Relaxed structures from a DFT study of bis(1-dimethylamino-2-methyl-2-propoxo)tin adsorbed on bare Cu(111)

They can include metastable forms and reference structures, such as a clean host or a free molecule. Learned potentials proposed many of the starting structures, and made any amorphous part.

A slab (C12Cu108H28N2O2Sn), relaxed in vdW-DF2 with the first 54 atoms held:
153
Lattice="13.7917 0 0 -6.8958 11.9439 0 0 0 31.629" pbc="T T F"
Cu 3.065 0 5.271
Cu 7.662 0 5.271
Cu 12.259 0 5.271
Cu 0.766 1.327 5.271
Cu 5.363 1.327 5.271
Cu 9.961 1.327 5.271
Cu -1.533 2.655 5.271
Cu 3.065 2.655 5.271
Cu 7.662 2.655 5.271
Cu 0.767 3.981 5.271
Cu 5.363 3.981 5.271
Cu 9.961 3.981 5.271
Cu -1.533 5.308 5.271
Cu 3.065 5.308 5.271
Cu 7.662 5.308 5.271
Cu -3.831 6.636 5.271
Cu 0.766 6.636 5.271
Cu 5.363 6.636 5.271
Cu -1.533 7.963 5.271
Cu 3.065 7.963 5.271
Cu 7.662 7.963 5.271
Cu -3.831 9.289 5.271
Cu 0.767 9.289 5.271
Cu 5.363 9.289 5.271
Cu -6.13 10.617 5.271
Cu -1.533 10.617 5.271
Cu 3.065 10.617 5.271
Cu 1.533 0 7.439
Cu 6.13 0 7.439
Cu 10.726 0 7.439
Cu -0.766 1.327 7.439
Cu 3.831 1.327 7.439
Cu 8.428 1.327 7.439
Cu 1.533 2.655 7.439
Cu 6.13 2.655 7.439
Cu 10.726 2.655 7.439
Cu -0.766 3.981 7.439
Cu 3.831 3.981 7.439
Cu 8.428 3.981 7.439
Cu -3.065 5.308 7.439
Cu 1.533 5.308 7.439
Cu 6.13 5.308 7.439
Cu -0.767 6.636 7.439
Cu 3.831 6.636 7.439
Cu 8.428 6.636 7.439
Cu -3.065 7.963 7.439
Cu 1.533 7.963 7.439
Cu 6.13 7.963 7.439
Cu -5.363 9.289 7.439
Cu -0.767 9.289 7.439
Cu 3.831 9.289 7.439
Cu -3.065 10.617 7.439
Cu 1.533 10.617 7.439
Cu 6.13 10.617 7.439
Cu 2.284 1.303 9.583
Cu 6.876 1.303 9.58
Cu 11.473 1.297 9.578
Cu -0.016 2.623 9.575
Cu 4.578 2.627 9.585
Cu 9.178 2.619 9.578
Cu 2.281 3.958 9.582
Cu 6.879 3.952 9.589
Cu 11.49 3.973 9.633
Cu -0.04 5.282 9.639
Cu 4.588 5.281 9.584
Cu 9.174 5.277 9.579
Cu -2.311 6.582 9.616
Cu 2.281 6.603 9.587
Cu 6.883 6.608 9.587
Cu -0.013 7.925 9.573
Cu 4.591 7.934 9.581
Cu 9.183 7.934 9.575
Cu -2.307 9.277 9.606
Cu 2.29 9.263 9.573
Cu 6.883 9.262 9.59
Cu -4.616 10.596 9.58
Cu -0.037 10.593 9.606
Cu 4.587 10.588 9.587
Cu -2.31 11.906 9.617
Cu 2.282 11.909 9.577
Cu 6.88 11.917 9.588
Cu 5.341 1.302 11.74
Cu 9.938 1.277 11.736
Cu 12.245 2.581 11.713
Cu 0.756 3.909 11.719
Cu 9.905 3.929 11.713
Cu 3.06 5.253 11.732
Cu 9.908 6.596 11.727
Cu -1.552 7.917 11.691
Cu 3.073 7.931 11.728
Cu -3.875 9.248 11.708
Cu 0.765 9.243 11.684
Cu 3.048 10.578 11.744
Cu -3.871 11.91 11.741
Cu 0.755 11.921 11.722
Cu 0.742 1.279 11.758
Cu 3.045 2.607 11.756
Cu 7.633 2.61 11.753
Cu 5.342 3.94 11.757
Cu 7.63 5.265 11.754
Cu 0.766 6.605 11.753
Cu 5.344 6.591 11.751
Cu 7.63 7.921 11.752
Cu 5.346 9.251 11.754
Cu 7.636 10.577 11.754
Cu 5.34 11.894 11.756
Cu -1.564 10.601 11.892
Cu -1.595 5.245 11.992
H 0.29 9.431 14.007
H 10.427 3.518 14.275
O -1.345 5.389 14.3
H -2.199 8.443 14.439
H -3.427 9.719 14.527
Sn 0.568 6.333 14.588
N -1.445 10.407 14.654
H 11.94 2.77 14.78
H 9.839 5.847 14.824
H 4.108 0.07 14.86
C -2.47 9.376 14.928
C -0.032 10.007 14.886
H 0.556 10.929 14.875
H 5.814 0.519 14.982
H 0.191 3.119 15.026
C 11.15 3.455 15.091
H 2.366 8.83 15.151
C -1.817 11.706 15.258
C -2.108 4.866 15.427
C -3.31 5.798 15.707
H 1.729 3.278 15.879
H -2.963 6.803 15.946
H 10.637 3.024 15.957
C 0.645 3.324 15.992
O -0.096 7.781 15.986
H -2.596 9.174 16.001
C 0.409 9.134 16.115
C 1.963 9.136 16.121
H 2.36 10.131 16.344
H -1.892 11.663 16.355
N 0.264 4.689 16.46
H 9.884 5.423 16.545
H 0.326 2.561 16.713
C -1.203 4.853 16.717
H 2.325 8.441 16.882
H -1.305 5.816 17.218
H -1.547 4.066 17.402
H 2.111 4.989 17.448
H -1.182 9.615 17.543
C -0.097 9.679 17.47
H 0.202 10.722 17.61
C 1.046 5.063 17.672
H 0.808 6.09 17.945
H 0.331 9.087 18.283
H 0.815 4.396 18.512

The free adsorbate (C12H28N2O2Sn), relaxed in rev-vdW-DF2:
45
C12H28N2O2Sn
Sn -0.781 -0.993 -0.793
O -1.408 0.978 -0.593
C -1.771 1.498 0.668
C -2.711 2.69 0.438
C -0.521 1.986 1.424
C -2.581 0.431 1.448
N -1.957 -0.909 1.479
C -1.073 -1.101 2.638
C -2.979 -1.965 1.47
H -3.59 2.373 -0.142
H -3.05 3.133 1.389
H -2.182 3.463 -0.136
H -0.084 2.832 0.871
H 0.237 1.194 1.471
H -0.762 2.332 2.442
H -2.805 0.771 2.479
H -3.539 0.326 0.916
H -0.579 -2.078 2.562
H -1.656 -1.057 3.579
H -0.292 -0.338 2.653
H -3.596 -1.881 0.566
H -3.635 -1.901 2.36
H -2.489 -2.949 1.467
O 0.907 -0.886 0.433
C 2.181 -0.823 -0.165
C 2.634 -2.229 -0.601
C 3.172 -0.296 0.885
C 2.157 0.214 -1.321
N 1.068 0.022 -2.297
C 1.435 -0.876 -3.398
C 0.618 1.31 -2.848
H 2.767 -2.849 0.297
H 1.87 -2.721 -1.219
H 3.585 -2.211 -1.156
H 2.865 0.701 1.232
H 4.197 -0.232 0.485
H 3.177 -0.975 1.749
H 1.987 1.192 -0.848
H 3.137 0.255 -1.84
H 0.561 -1.033 -4.046
H 2.253 -0.443 -4.007
H 1.761 -1.848 -3.018
H -0.197 1.132 -3.564
H 1.443 1.829 -3.373
H 0.224 1.932 -2.036

The free adsorbate (C12H28N2O2Sn), relaxed in vdW-DF2:
45
C12H28N2O2Sn
Sn -0.829 -1.045 -0.833
O -1.454 0.963 -0.593
C -1.799 1.503 0.688
C -2.735 2.714 0.451
C -0.523 1.99 1.428
C -2.618 0.445 1.503
N -2.022 -0.93 1.533
C -1.103 -1.136 2.687
C -3.088 -1.966 1.565
H -3.618 2.404 -0.111
H -3.056 3.167 1.395
H -2.207 3.47 -0.132
H -0.075 2.806 0.854
H 0.214 1.194 1.502
H -0.757 2.366 2.43
H -2.796 0.798 2.529
H -3.587 0.357 1.009
H -0.667 -2.132 2.622
H -1.649 -1.039 3.637
H -0.292 -0.418 2.654
H -3.722 -1.87 0.683
H -3.715 -1.875 2.463
H -2.63 -2.956 1.559
O 0.91 -0.966 0.389
C 2.209 -0.843 -0.191
C 2.728 -2.238 -0.637
C 3.161 -0.289 0.901
C 2.183 0.214 -1.349
N 1.103 0.016 -2.366
C 1.514 -0.87 -3.484
C 0.645 1.324 -2.914
H 2.851 -2.867 0.247
H 2.013 -2.738 -1.291
H 3.692 -2.173 -1.153
H 2.808 0.683 1.252
H 4.185 -0.178 0.53
H 3.173 -0.976 1.75
H 1.994 1.18 -0.88
H 3.164 0.267 -1.845
H 0.67 -1.004 -4.162
H 2.352 -0.435 -4.049
H 1.815 -1.845 -3.112
H -0.147 1.146 -3.644
H 1.469 1.857 -3.409
H 0.234 1.925 -2.107
